Relaxed surfaces of CaTaN2 (R-3m)

Miller indices refer to the conventional cell with roughly a = 3.1 Å, c = 16.9 Å. A slab's termination, or an adsorbate's site, needn't be the most stable one. Unless it was free, the lattice is the bulk crystal's, which may come from another functional.

A (10-14) slab (6 Ca, 12 N and 6 Ta atoms), relaxed in r2SCAN+rVV10:
24
Lattice="3.1558 0 0 0 6.6221 0 0 0 26.6533" pbc="T T F"
Ca 1.578 2.068 7.481
N 0 4.032 7.542
N 0 0.233 7.672
Ta 1.578 5.402 7.833
N 1.578 5.427 9.785
Ta 0 0.397 9.947
N 1.578 1.827 9.923
Ca 0 3.56 9.941
N 0 0.302 12.109
Ta 1.578 1.782 12.151
Ca 1.578 5.108 12.189
N 0 3.276 12.327
N 1.578 1.842 14.326
Ca 0 0.011 14.464
Ta 0 3.336 14.502
N 1.578 4.816 14.545
Ca 1.578 1.558 16.712
N 0 3.291 16.73
Ta 1.578 4.721 16.706
N 0 6.313 16.869
Ta 0 6.339 18.82
N 1.578 4.885 18.982
N 1.578 1.086 19.111
Ca 0 3.05 19.172

A (10-14) slab with N4Ta2 beyond the crystal's formula (8 Ca, 20 N and 10 Ta atoms), relaxed in r2SCAN+rVV10:
38
Lattice="6.3116 0 0 3.1558 6.6221 0 0 0 24.3713" pbc="T T F"
Ca 4.734 4.516 7.379
N 3.217 2.45 7.542
N 6.251 2.45 7.542
Ta 4.734 1.13 7.827
Ta 1.578 1.293 7.823
N 3.217 6.36 7.837
N 6.251 6.36 7.837
N 1.578 1.208 9.785
N 4.734 1.165 9.788
Ca 3.137 3.083 9.869
Ca 6.331 3.083 9.869
N 4.734 4.8 9.922
Ta 3.15 6.2 9.906
Ta 6.317 6.2 9.906
N 7.889 4.84 10.054
N 3.155 6.316 12.076
N 6.312 6.316 12.076
Ca 1.578 1.504 12.186
Ca 4.734 1.504 12.186
Ta 4.734 4.81 12.162
Ta 7.889 4.82 12.209
N 3.156 3.314 12.295
N 6.311 3.314 12.295
N 4.734 4.79 14.317
N 7.889 4.83 14.45
Ta 3.162 3.43 14.465
Ta 6.306 3.43 14.465
Ca 3.175 6.547 14.503
Ca 6.292 6.547 14.503
N 1.578 1.8 14.586
N 4.734 1.843 14.583
Ta 1.578 1.714 16.548
Ta 4.734 1.878 16.545
N 3.095 3.27 16.534
N 6.373 3.27 16.534
N 3.217 0.558 16.829
N 6.251 0.558 16.829
Ca 7.889 5.113 16.992

A (10-14) slab with Ca6N2 beyond the crystal's formula (14 Ca, 18 N and 8 Ta atoms), relaxed in r2SCAN+rVV10:
40
Lattice="3.1558 0 0 0 13.2443 0 0 0 28.712" pbc="T T F"
Ca 0.079 10.87 7.302
Ca 1.657 4.875 9.442
Ca 1.657 1.15 9.484
Ca 1.657 8.156 9.529
N 0.079 10.021 9.647
N 0.079 6.448 9.944
N 0.079 12.79 9.923
Ta 1.657 11.368 10.062
N 1.657 4.878 11.922
Ta 0.079 6.291 11.883
Ca 0.079 2.961 12.023
N 1.657 1.16 12.116
Ca 0.079 9.552 12.103
N 1.657 11.403 12.068
N 1.657 7.778 12.186
Ta 0.079 12.976 12.168
N 0.079 6.386 14.24
Ca 1.657 4.529 14.302
N 0.079 12.943 14.311
Ta 1.657 1.201 14.356
N 0.079 2.703 14.401
Ta 1.657 7.823 14.356
Ca 1.657 11.117 14.41
N 0.079 9.26 14.472
Ta 0.079 2.669 16.544
N 1.657 7.868 16.526
N 1.657 1.241 16.596
N 1.657 4.242 16.644
Ca 0.079 6.093 16.609
Ca 0.079 12.684 16.689
Ta 0.079 9.355 16.83
N 1.657 10.767 16.79
Ta 1.657 4.277 18.65
N 0.079 2.855 18.789
N 0.079 9.197 18.768
N 0.079 5.625 19.065
Ca 1.657 1.251 19.228
Ca 1.657 7.49 19.183
Ca 1.657 10.771 19.27
Ca 0.079 4.776 21.41
